Relaxed structures: Cmcm BaPd(010) on Pmmn Cu3Sn(100)

5 cells of BaPd(010) on 4 of Cu3Sn(100), with [001] along [001]; the film is strained by +3.2% and −0.6% in the plane and −1.7% along its normal. The learned potential PET-MAD placed the film on the substrate, for up to three pairs of terminations. DFT then relaxed up to 6 Å on each side of the interface, with the rest of the substrate held and the rest of the film rigid, and the same atoms of each slab alone.

The interface (20 Ba, 72 Cu, 20 Pd and 24 Sn atoms), relaxed in r2SCAN+rVV10:
136
Lattice="4.7566 0 0 0 21.8378 0 0 0 35.84" pbc="T T F"
Sn 3.991 2.734 6.604
Sn 3.991 8.193 6.604
Sn 3.991 13.653 6.604
Sn 3.991 19.112 6.604
Cu 3.821 0.003 6.942
Cu 1.628 1.413 6.94
Cu 1.627 4.05 6.941
Cu 3.821 5.463 6.942
Cu 1.628 6.873 6.94
Cu 1.627 9.509 6.941
Cu 3.821 10.922 6.942
Cu 1.628 12.332 6.94
Cu 1.627 14.969 6.941
Cu 3.821 16.382 6.942
Cu 1.628 17.791 6.94
Cu 1.627 20.428 6.941
Sn 0.779 0.002 9.005
Cu 3.153 1.422 8.995
Cu 0.868 2.732 9.011
Cu 3.155 4.039 8.994
Sn 0.779 5.462 9.005
Cu 3.153 6.882 8.995
Cu 0.868 8.192 9.011
Cu 3.155 9.498 8.994
Sn 0.779 10.921 9.005
Cu 3.153 12.341 8.995
Cu 0.868 13.651 9.011
Cu 3.155 14.958 8.994
Sn 0.779 16.381 9.005
Cu 3.153 17.801 8.995
Cu 0.868 19.11 9.011
Cu 3.155 20.417 8.994
Cu 3.798 0 11.111
Cu 1.64 1.387 11.127
Cu 1.639 4.073 11.126
Cu 3.798 5.459 11.111
Cu 1.64 6.846 11.127
Cu 1.639 9.533 11.126
Cu 3.798 10.919 11.111
Cu 1.64 12.306 11.127
Cu 1.639 14.992 11.126
Cu 3.798 16.378 11.111
Cu 1.64 17.765 11.127
Cu 1.639 20.451 11.126
Sn 4.007 2.73 11.167
Sn 4.007 8.189 11.167
Sn 4.007 13.649 11.167
Sn 4.007 19.108 11.167
Sn 0.748 0.002 13.249
Sn 0.747 10.917 13.249
Cu 3.107 15.02 13.247
Sn 0.749 16.38 13.219
Cu 3.109 1.34 13.262
Cu 0.981 2.738 13.273
Cu 3.111 4.133 13.308
Sn 0.736 5.46 13.257
Cu 3.112 6.791 13.309
Cu 0.978 8.182 13.274
Cu 3.109 9.577 13.263
Cu 3.103 12.271 13.282
Cu 0.964 13.637 13.293
Cu 3.107 17.746 13.253
Cu 0.952 19.121 13.298
Cu 3.103 20.477 13.288
Cu 3.853 16.376 15.287
Cu 1.596 1.321 15.428
Sn 4.022 2.721 15.391
Cu 1.598 4.111 15.444
Cu 1.597 6.812 15.444
Sn 4.022 8.204 15.396
Cu 1.596 9.599 15.426
Cu 3.857 10.931 15.362
Sn 3.985 13.653 15.397
Cu 1.597 15.072 15.39
Cu 1.593 17.686 15.387
Sn 3.977 19.102 15.422
Cu 3.855 21.83 15.361
Cu 3.837 5.463 15.491
Cu 1.575 12.228 15.475
Cu 1.571 20.529 15.472
Cu 3.125 1.284 17.39
Cu 3.122 9.655 17.389
Cu 3.136 12.222 17.437
Cu 3.142 15.134 17.361
Cu 3.129 17.578 17.362
Cu 3.124 20.567 17.437
Cu 3.098 3.962 17.508
Cu 3.095 6.965 17.509
Cu 0.937 13.773 17.474
Cu 0.961 18.988 17.473
Cu 0.866 2.598 17.642
Cu 0.867 8.327 17.644
Sn 0.757 5.462 17.721
Sn 0.77 11.132 18.188
Sn 0.763 21.633 18.196
Sn 0.779 16.377 18.33
Ba 3.193 14.059 20.211
Ba 3.198 18.708 20.202
Ba 3.166 1.344 20.404
Ba 3.171 9.588 20.399
Ba 3.154 5.466 20.466
Pd 0.801 11.787 20.977
Pd 0.801 20.978 20.981
Pd 0.816 16.381 21.093
Pd 0.786 7.571 21.547
Pd 0.783 3.365 21.559
Pd 3.176 11.985 22.636
Pd 3.189 16.381 22.625
Pd 3.175 20.776 22.637
Pd 3.163 3.316 22.927
Pd 3.166 7.639 22.921
Ba 0.802 14.184 23.463
Ba 0.802 18.573 23.462
Ba 0.79 1.03 23.611
Ba 0.792 9.903 23.614
Ba 0.788 5.476 23.772
Ba 3.175 3.25 26.108
Ba 3.175 7.618 26.108
Ba 3.175 11.985 26.108
Ba 3.175 16.353 26.108
Ba 3.175 20.72 26.108
Pd 0.799 1.071 26.947
Pd 0.799 5.439 26.947
Pd 0.799 9.806 26.947
Pd 0.799 14.174 26.947
Pd 0.799 18.542 26.947
Pd 3.179 1.064 28.366
Pd 3.179 5.431 28.366
Pd 3.179 9.799 28.366
Pd 3.179 14.167 28.366
Pd 3.179 18.534 28.366
Ba 0.803 3.251 29.366
Ba 0.803 7.619 29.366
Ba 0.803 11.986 29.366
Ba 0.803 16.354 29.366
Ba 0.803 20.721 29.366

The strained slab of Cmcm BaPd(010) alone (20 Ba and 20 Pd atoms), relaxed in r2SCAN+rVV10:
40
Lattice="4.7566 0 0 0 21.8378 0 0 0 22.4" pbc="T T F"
Ba 3.165 1.065 6.707
Ba 3.165 5.434 6.708
Ba 3.165 9.8 6.708
Ba 3.164 14.17 6.704
Ba 3.164 18.535 6.704
Pd 0.783 3.249 7.716
Pd 0.782 7.614 7.718
Pd 0.78 11.983 7.708
Pd 0.779 16.35 7.705
Pd 0.782 20.718 7.711
Pd 3.159 3.253 9.123
Pd 3.16 7.619 9.126
Pd 3.159 11.985 9.12
Pd 3.159 16.354 9.12
Pd 3.156 20.725 9.121
Ba 0.783 1.066 9.959
Ba 0.784 5.433 9.961
Ba 0.784 9.801 9.96
Ba 0.784 14.169 9.957
Ba 0.783 18.535 9.957
Ba 3.159 3.241 12.438
Ba 3.159 7.609 12.438
Ba 3.159 11.976 12.438
Ba 3.159 16.344 12.438
Ba 3.159 20.711 12.438
Pd 0.783 1.062 13.278
Pd 0.783 5.43 13.278
Pd 0.783 9.797 13.278
Pd 0.783 14.165 13.278
Pd 0.783 18.533 13.278
Pd 3.163 1.055 14.697
Pd 3.163 5.423 14.697
Pd 3.163 9.79 14.697
Pd 3.163 14.158 14.697
Pd 3.163 18.525 14.697
Ba 0.787 3.242 15.696
Ba 0.787 7.609 15.696
Ba 0.787 11.977 15.696
Ba 0.787 16.345 15.696
Ba 0.787 20.712 15.696
